Relaxed surfaces of Ba2IrO5 (Pnma)

Miller indices refer to the conventional cell with roughly a = 7.5 Å, b = 5.8 Å, c = 11.7 Å. A slab's termination, or an adsorbate's site, needn't be the most stable one. Unless it was free, the lattice is the bulk crystal's, which may come from another functional.

A (001) slab with O added as an adsorbate (8 Ba, 4 Ir and 21 O atoms), relaxed in RPBE with the first 22 atoms held:
33
Lattice="5.7876 0 0 0 7.5995 0 0 0 26.632" pbc="T T F"
Ba 4.341 7.208 6.831
O 1.447 7.518 6.873
O 0.095 5.203 7.746
O 2.798 5.203 7.746
O 4.341 1.965 7.974
Ba 1.447 2.665 8.126
Ir 1.447 6.347 8.419
O 2.928 7.513 9.229
O 5.754 7.513 9.229
Ir 4.341 1.297 9.815
Ba 4.341 5.02 10.042
O 1.447 5.412 10.187
O 2.945 2.476 10.333
O 5.736 2.476 10.333
O 4.341 0.417 11.521
Ba 1.447 0.164 11.596
Ba 1.447 3.963 12.536
O 4.341 4.217 12.611
O 2.945 6.276 13.799
O 5.736 6.276 13.799
O 1.447 1.612 13.945
Ba 4.341 1.221 14.09
Ir 4.337 5.113 14.34
O 2.946 3.722 14.968
O 0.052 3.803 15.025
Ir 1.464 2.514 15.694
O 4.294 5.824 16.129
Ba 1.407 6.566 16.064
O 0.062 1.394 16.323
O 2.787 1.375 16.384
Ba 4.424 3.481 17.408
O 1.613 3.381 17.574
O 1.036 4.661 17.892

A (001) slab with O added as an adsorbate (8 Ba, 4 Ir and 21 O atoms), relaxed in RPBE with the first 22 atoms held:
33
Lattice="5.7876 0 0 0 7.5995 0 0 0 26.632" pbc="T T F"
Ba 4.341 7.208 6.831
O 1.447 7.518 6.873
O 0.095 5.203 7.746
O 2.798 5.203 7.746
O 4.341 1.965 7.974
Ba 1.447 2.665 8.126
Ir 1.447 6.347 8.419
O 2.928 7.513 9.229
O 5.754 7.513 9.229
Ir 4.341 1.297 9.815
Ba 4.341 5.02 10.042
O 1.447 5.412 10.187
O 2.945 2.476 10.333
O 5.736 2.476 10.333
O 4.341 0.417 11.521
Ba 1.447 0.164 11.596
Ba 1.447 3.963 12.536
O 4.341 4.217 12.611
O 2.945 6.276 13.799
O 5.736 6.276 13.799
O 1.447 1.612 13.945
Ba 4.341 1.221 14.09
Ir 4.337 5.097 14.332
O 2.945 3.693 14.882
O 0.021 3.782 14.934
Ir 1.427 2.563 15.667
Ba 1.417 6.577 16.032
O 4.31 5.767 16.155
O 0.053 1.422 16.352
O 2.739 1.457 16.437
O 1.306 3.88 17.262
Ba 4.326 3.386 17.473
O 1.861 3.612 18.543

A (001) slab with O added as an adsorbate (8 Ba, 4 Ir and 21 O atoms), relaxed in RPBE with the first 22 atoms held:
33
Lattice="5.7876 0 0 0 7.5995 0 0 0 26.632" pbc="T T F"
Ba 4.341 7.208 6.831
O 1.447 7.518 6.873
O 0.095 5.203 7.746
O 2.798 5.203 7.746
O 4.341 1.965 7.974
Ba 1.447 2.665 8.126
Ir 1.447 6.347 8.419
O 2.928 7.513 9.229
O 5.754 7.513 9.229
Ir 4.341 1.297 9.815
Ba 4.341 5.02 10.042
O 1.447 5.412 10.187
O 2.945 2.476 10.333
O 5.736 2.476 10.333
O 4.341 0.417 11.521
Ba 1.447 0.164 11.596
Ba 1.447 3.963 12.536
O 4.341 4.217 12.611
O 2.945 6.276 13.799
O 5.736 6.276 13.799
O 1.447 1.612 13.945
Ba 4.341 1.221 14.09
Ir 4.336 5.095 14.302
O 2.941 3.712 14.902
O 5.759 3.833 15.03
Ir 1.465 2.562 15.721
O 4.122 6.047 16.144
Ba 1.368 6.516 16.12
O 2.787 1.357 16.323
O 0.09 1.418 16.36
O 1.56 3.604 17.318
O 4.882 5.761 17.342
Ba 4.338 3.239 17.461

A (001) slab (8 Ba, 4 Ir and 20 O atoms), relaxed in RPBE with the first 22 atoms held:
32
Lattice="5.7876 0 0 0 7.5995 0 0 0 26.632" pbc="T T F"
Ba 4.341 7.208 6.831
O 1.447 7.518 6.873
O 0.095 5.203 7.746
O 2.798 5.203 7.746
O 4.341 1.965 7.974
Ba 1.447 2.665 8.126
Ir 1.447 6.347 8.419
O 2.928 7.513 9.229
O 5.754 7.513 9.229
Ir 4.341 1.297 9.815
Ba 4.341 5.02 10.042
O 1.447 5.412 10.187
O 2.945 2.476 10.333
O 5.736 2.476 10.333
O 4.341 0.417 11.521
Ba 1.447 0.164 11.596
Ba 1.447 3.963 12.536
O 4.341 4.217 12.611
O 2.945 6.276 13.799
O 5.736 6.276 13.799
O 1.447 1.612 13.945
Ba 4.341 1.221 14.09
Ir 4.341 5.097 14.317
O 2.928 3.713 14.902
O 5.754 3.714 14.905
Ir 1.448 2.547 15.714
Ba 1.448 6.462 16.006
O 4.339 5.764 16.159
O 0.096 1.402 16.386
O 2.799 1.402 16.386
Ba 4.342 3.407 17.3
O 1.448 3.716 17.26

A (001) slab with CO added as an adsorbate (8 Ba, 1 C, 4 Ir and 21 O atoms, net moment 2 μB), relaxed in RPBE with the first 22 atoms held:
34
Lattice="5.7876 0 0 0 7.5995 0 0 0 26.632" pbc="T T F"
Ba 4.341 7.208 6.831
O 1.447 7.518 6.873
O 0.095 5.203 7.746
O 2.798 5.203 7.746
O 4.341 1.965 7.974
Ba 1.447 2.665 8.126
Ir 1.447 6.347 8.419
O 2.928 7.513 9.229
O 5.754 7.513 9.229
Ir 4.341 1.297 9.815
Ba 4.341 5.02 10.042
O 1.447 5.412 10.187
O 2.945 2.476 10.333
O 5.736 2.476 10.333
O 4.341 0.417 11.521
Ba 1.447 0.164 11.596
Ba 1.447 3.963 12.536
O 4.341 4.217 12.611
O 2.945 6.276 13.799
O 5.736 6.276 13.799
O 1.447 1.612 13.945
Ba 4.341 1.221 14.09
Ir 4.346 5.071 14.338
O 0.004 3.638 14.756
O 2.994 3.703 15.123
Ir 1.417 2.533 15.693
Ba 1.35 6.593 15.925
O 4.51 5.759 16.179
O 5.777 1.405 16.355
O 2.594 1.387 17.045
Ba 4.589 3.506 17.382
O 1.547 3.219 17.738
C 2.172 2.079 18.133
O 2.442 1.793 19.294

A (001) slab with CO added as an adsorbate (8 Ba, 1 C, 4 Ir and 21 O atoms), relaxed in RPBE with the first 22 atoms held:
34
Lattice="5.7876 0 0 0 7.5995 0 0 0 26.632" pbc="T T F"
Ba 4.341 7.208 6.831
O 1.447 7.518 6.873
O 0.095 5.203 7.746
O 2.798 5.203 7.746
O 4.341 1.965 7.974
Ba 1.447 2.665 8.126
Ir 1.447 6.347 8.419
O 2.928 7.513 9.229
O 5.754 7.513 9.229
Ir 4.341 1.297 9.815
Ba 4.341 5.02 10.042
O 1.447 5.412 10.187
O 2.945 2.476 10.333
O 5.736 2.476 10.333
O 4.341 0.417 11.521
Ba 1.447 0.164 11.596
Ba 1.447 3.963 12.536
O 4.341 4.217 12.611
O 2.945 6.276 13.799
O 5.736 6.276 13.799
O 1.447 1.612 13.945
Ba 4.341 1.221 14.09
Ir 4.34 5.096 14.319
O 2.921 3.716 14.897
O 5.757 3.716 14.905
Ir 1.447 2.55 15.709
Ba 1.447 6.46 16.009
O 4.339 5.764 16.157
O 0.1 1.407 16.389
O 2.797 1.405 16.383
Ba 4.339 3.405 17.329
O 1.458 3.726 17.258
C 0.74 3.139 19.876
O 1.748 3.047 20.41

A (001) slab with CO added as an adsorbate (8 Ba, 1 C, 4 Ir and 21 O atoms), relaxed in RPBE with the first 22 atoms held:
34
Lattice="5.7876 0 0 0 7.5995 0 0 0 26.632" pbc="T T F"
Ba 4.341 7.208 6.831
O 1.447 7.518 6.873
O 0.095 5.203 7.746
O 2.798 5.203 7.746
O 4.341 1.965 7.974
Ba 1.447 2.665 8.126
Ir 1.447 6.347 8.419
O 2.928 7.513 9.229
O 5.754 7.513 9.229
Ir 4.341 1.297 9.815
Ba 4.341 5.02 10.042
O 1.447 5.412 10.187
O 2.945 2.476 10.333
O 5.736 2.476 10.333
O 4.341 0.417 11.521
Ba 1.447 0.164 11.596
Ba 1.447 3.963 12.536
O 4.341 4.217 12.611
O 2.945 6.276 13.799
O 5.736 6.276 13.799
O 1.447 1.612 13.945
Ba 4.341 1.221 14.09
Ir 4.34 5.098 14.316
O 2.926 3.716 14.905
O 5.753 3.712 14.901
Ir 1.446 2.547 15.713
Ba 1.443 6.45 16.022
O 4.345 5.766 16.158
O 0.096 1.404 16.388
O 2.801 1.405 16.388
Ba 4.346 3.42 17.303
O 1.443 3.714 17.259
C 2.326 0.157 19.252
O 2.826 0.944 19.911
